Relaxed structures: Fd-3m Ge(111) on P-3m1 Pr2O3(0001)

1 cell of Ge(111) on 1 of Pr2O3(0001), with [1-10] along [11-20]; the film is strained by −3.0% and −3.0% in the plane and +1.8% along its normal. The learned potential PET-MAD placed the film on the substrate, for up to three pairs of terminations. DFT then relaxed up to 6 Å on each side of the interface, with the rest of the substrate held and the rest of the film rigid, and the same atoms of each slab alone.

The interface (Ge14HO9Pr6), relaxed in r2SCAN+rVV10:
30
Lattice="3.8818 0 0 -1.9409 3.3617 0 0 0 56" pbc="T T F"
O -0.001 2.239 7.335
Pr 1.939 1.116 7.992
O 0.003 0.006 9.545
Pr -0.002 2.24 11.059
O 1.943 1.121 11.742
O 0 2.241 13.534
Pr 1.941 1.121 14.183
O 0 0 15.67
Pr 0 2.241 17.157
O 1.941 1.121 17.806
O -0.002 2.242 19.577
Pr 1.939 1.122 20.232
O 3.879 0.002 21.717
Pr -0.007 2.246 23.244
O 1.936 1.124 23.811
Ge -1.904 3.342 26.206
Ge 0.025 2.228 27.087
Ge 0.058 2.21 29.535
Ge 1.994 1.093 30.406
Ge 1.985 1.097 32.853
Ge -1.897 3.339 33.727
Ge -1.897 3.338 36.177
Ge 0.044 2.218 37.051
Ge 0.044 2.218 39.501
Ge 1.985 1.097 40.375
Ge 1.992 1.097 42.822
Ge -1.888 3.338 43.697
Ge -1.882 3.341 46.139
Ge 0.059 2.221 46.976
H 0.064 2.223 48.515

The strained slab of Fd-3m Ge(111) alone (Ge14H), relaxed in r2SCAN+rVV10:
15
Lattice="3.8818 0 0 -1.9409 3.3617 0 0 0 35.84" pbc="T T F"
Ge 0.007 0.001 6.843
Ge -0.007 2.251 7.697
Ge 0.043 2.219 10.154
Ge 1.979 1.101 11.02
Ge 1.972 1.105 13.464
Ge -1.91 3.346 14.339
Ge -1.91 3.346 16.788
Ge 0.031 2.226 17.663
Ge 0.031 2.226 20.112
Ge 1.972 1.105 20.987
Ge 1.979 1.105 23.434
Ge -1.902 3.346 24.309
Ge -1.895 3.349 26.75
Ge 0.046 2.228 27.588
H 0.051 2.231 29.127
